Relaxed structures from a DFT study of the aqueous oxidation of the Si-Ge bond of SiH(SiH3)2-GeH3 (a cluster model of SiGe) by H2O2; 3 further explicit waters, multistep oxidation

They can include metastable forms and fragments. Learned potentials proposed many of the starting structures.

The reactants' complex (1 Ge, 18 H, 5 O and 3 Si atoms, singlet), relaxed in B3LYP-D4 in a continuum of water:
27
pbc="F F F"
Si -1.563 1.743 -2.889
Si -0.829 0.862 -0.844
Si -0.386 2.603 0.662
Ge -2.527 -0.572 0.05
O 3.526 -0.411 1.206
O 2.469 0.557 1.374
O 2.714 -1.684 -1.023
O 0.534 -1.105 2.365
O 0.584 -2.875 0.21
H -1.886 0.655 -3.851
H -0.527 2.616 -3.504
H -2.79 2.555 -2.673
H 0.409 0.072 -1.073
H -1.594 3.461 0.788
H 0.741 3.451 0.193
H -0.053 2.073 2.01
H -2.443 -1.977 -0.586
H -3.926 0.008 -0.24
H -2.386 -0.728 1.579
H 3.277 -0.86 0.348
H 1.749 0.018 1.789
H 1.906 -2.131 -0.661
H 2.374 -1.038 -1.661
H -0.343 -0.702 2.473
H 0.736 -1.507 3.225
H 0.494 -2.28 0.989
H -0.262 -2.803 -0.257

The products' complex (1 Ge, 18 H, 5 O and 3 Si atoms, singlet), relaxed in B3LYP-D4 in a continuum of water:
27
pbc="F F F"
Si 0.996 2.428 -1.956
Si 1.635 0.277 -1.252
Si 0.43 -1.371 -2.428
Ge 1.957 -1.082 1.612
O -2.052 -1.666 0.711
O 1.394 0.158 0.386
O -2.522 0.818 -0.381
O -0.643 1.706 1.475
O -1.435 -0.395 3.078
H 1.631 3.481 -1.12
H -0.479 2.596 -1.889
H 1.425 2.618 -3.369
H 3.084 0.087 -1.555
H 0.671 -2.726 -1.861
H -1.03 -1.099 -2.387
H 0.862 -1.376 -3.853
H 3.436 -1.35 1.295
H 1.739 -0.391 2.96
H 1.077 -2.323 1.417
H -2.143 0.86 -1.272
H -2.836 -2.224 0.826
H 0.145 1.236 1.124
H -2.4 -0.121 -0.094
H -1.335 1.516 0.799
H -1.12 0.415 2.603
H -0.646 -0.748 3.517
H -1.843 -1.324 1.616

An intermediate (1 Ge, 18 H, 5 O and 3 Si atoms, singlet), relaxed in B3LYP-D4 in a continuum of water:
27
pbc="F F F"
Si 1.807 -0.228 0.876
Si -0.092 -1.386 0.112
Si -2.026 -1.31 1.427
Ge 0.694 -3.497 1.325
O -0.546 0.207 -0.917
O -1.723 0.009 -1.749
O 0.605 3.71 -1.067
O 1.122 1.664 -2.406
O -1.026 2.489 0.372
H 1.907 -0.414 2.35
H 1.854 1.238 0.611
H 3.034 -0.82 0.273
H -0.116 -2.152 -1.17
H -1.629 -1.186 2.858
H -2.958 -0.185 1.131
H -2.81 -2.573 1.307
H 0.82 -3.485 2.886
H 2.102 -4.026 0.884
H -0.219 -4.746 1.069
H 0.789 1.705 -3.316
H 0.514 1.036 -1.916
H -1.385 -0.559 -2.465
H 1.383 3.972 -0.544
H -0.107 3.279 -0.407
H 0.887 2.903 -1.691
H -0.933 1.593 -0.067
H -1.947 2.762 0.234
